Relaxed structures: RhCuAl2

In RhCuAl2, a fraction x of the Rh atoms was replaced by Co. Every composition used one cell of 16 atoms with 4 of these sites, and the atoms and the lattice relaxed.

RhCuAl2 (Cmme), relaxed in r2SCAN (VASP):
{"group": "Cmme", "cell": {"a": 5.075, "b": 8.073, "c": 5.144}, "sites": [["Al", "4b", 0.25, 0, 0.5], ["Al", "4g", 0, 0.25, 0.826], ["Cu", "4a", 0.25, 0, 0], ["Rh", "4g", 0, 0.25, 0.3219]]}

RhCuAl2 (Cmme), relaxed in PBEsol (VASP):
{"group": "Cmme", "cell": {"a": 5.07, "b": 8.063, "c": 5.138}, "sites": [["Al", "4b", 0.25, 0, 0.5], ["Al", "4g", 0, 0.25, 0.8264], ["Cu", "4a", 0.25, 0, 0], ["Rh", "4g", 0, 0.25, 0.3218]]}

CoRh3Cu4Al8 (Imm2), relaxed in PBEsol (VASP):
{"group": "Imm2", "cell": {"a": 5.05, "b": 8.009, "c": 10.202}, "sites": [["Al", "2a", 0, 0, 0.0905], ["Al", "2a", 0, 0, 0.5831], ["Al", "2b", 0, 0.5, 0.4124], ["Al", "2b", 0, 0.5, 0.9116], ["Al", "8e", 0.2481, 0.2468, 0.2517], ["Co", "2a", 0, 0, 0.3374], ["Cu", "8e", 0.2493, 0.249, 0.4995], ["Rh", "2a", 0, 0, 0.8393], ["Rh", "2b", 0, 0.5, 0.1601], ["Rh", "2b", 0, 0.5, 0.6609]]}

CoRhCu2Al4 (Cmm2), relaxed in r2SCAN (VASP):
{"group": "Cmm2", "cell": {"a": 5.025, "b": 7.957, "c": 5.073}, "sites": [["Al", "2a", 0, 0, 0.1749], ["Al", "2b", 0, 0.5, 0.8214], ["Al", "4c", 0.25, 0.25, 0.506], ["Co", "2a", 0, 0, 0.6758], ["Cu", "4c", 0.25, 0.25, 0.9974], ["Rh", "2b", 0, 0.5, 0.321]]}

CoRhCu2Al4 (Cmm2), relaxed in PBEsol (VASP):
{"group": "Cmm2", "cell": {"a": 5.025, "b": 7.952, "c": 5.07}, "sites": [["Al", "2a", 0, 0, 0.1742], ["Al", "2b", 0, 0.5, 0.8217], ["Al", "4c", 0.25, 0.25, 0.5061], ["Co", "2a", 0, 0, 0.6758], ["Cu", "4c", 0.25, 0.25, 0.9978], ["Rh", "2b", 0, 0.5, 0.3206]]}

Co3RhCu4Al8 (Imm2), relaxed in PBEsol (VASP):
{"group": "Imm2", "cell": {"a": 5.001, "b": 7.894, "c": 10.049}, "sites": [["Al", "2a", 0, 0, 0.0878], ["Al", "2a", 0, 0, 0.5891], ["Al", "2b", 0, 0.5, 0.407], ["Al", "2b", 0, 0.5, 0.9144], ["Al", "8e", 0.2484, 0.2537, 0.2513], ["Co", "2a", 0, 0, 0.3389], ["Co", "2a", 0, 0, 0.8376], ["Co", "2b", 0, 0.5, 0.1619], ["Cu", "8e", 0.2493, 0.2511, 0.9994], ["Rh", "2b", 0, 0.5, 0.6603]]}

CoCuAl2 (Cmme), relaxed in r2SCAN (VASP):
{"group": "Cmme", "cell": {"a": 4.968, "b": 7.831, "c": 4.986}, "sites": [["Al", "4b", 0.25, 0, 0.5], ["Al", "4g", 0, 0.25, 0.8197], ["Co", "4g", 0, 0.25, 0.3236], ["Cu", "4a", 0.25, 0, 0]]}

CoCuAl2 (Cmme), relaxed in PBEsol (VASP):
{"group": "Cmme", "cell": {"a": 4.974, "b": 7.828, "c": 4.986}, "sites": [["Al", "4b", 0.25, 0, 0.5], ["Al", "4g", 0, 0.25, 0.8201], ["Co", "4g", 0, 0.25, 0.3229], ["Cu", "4a", 0.25, 0, 0]]}
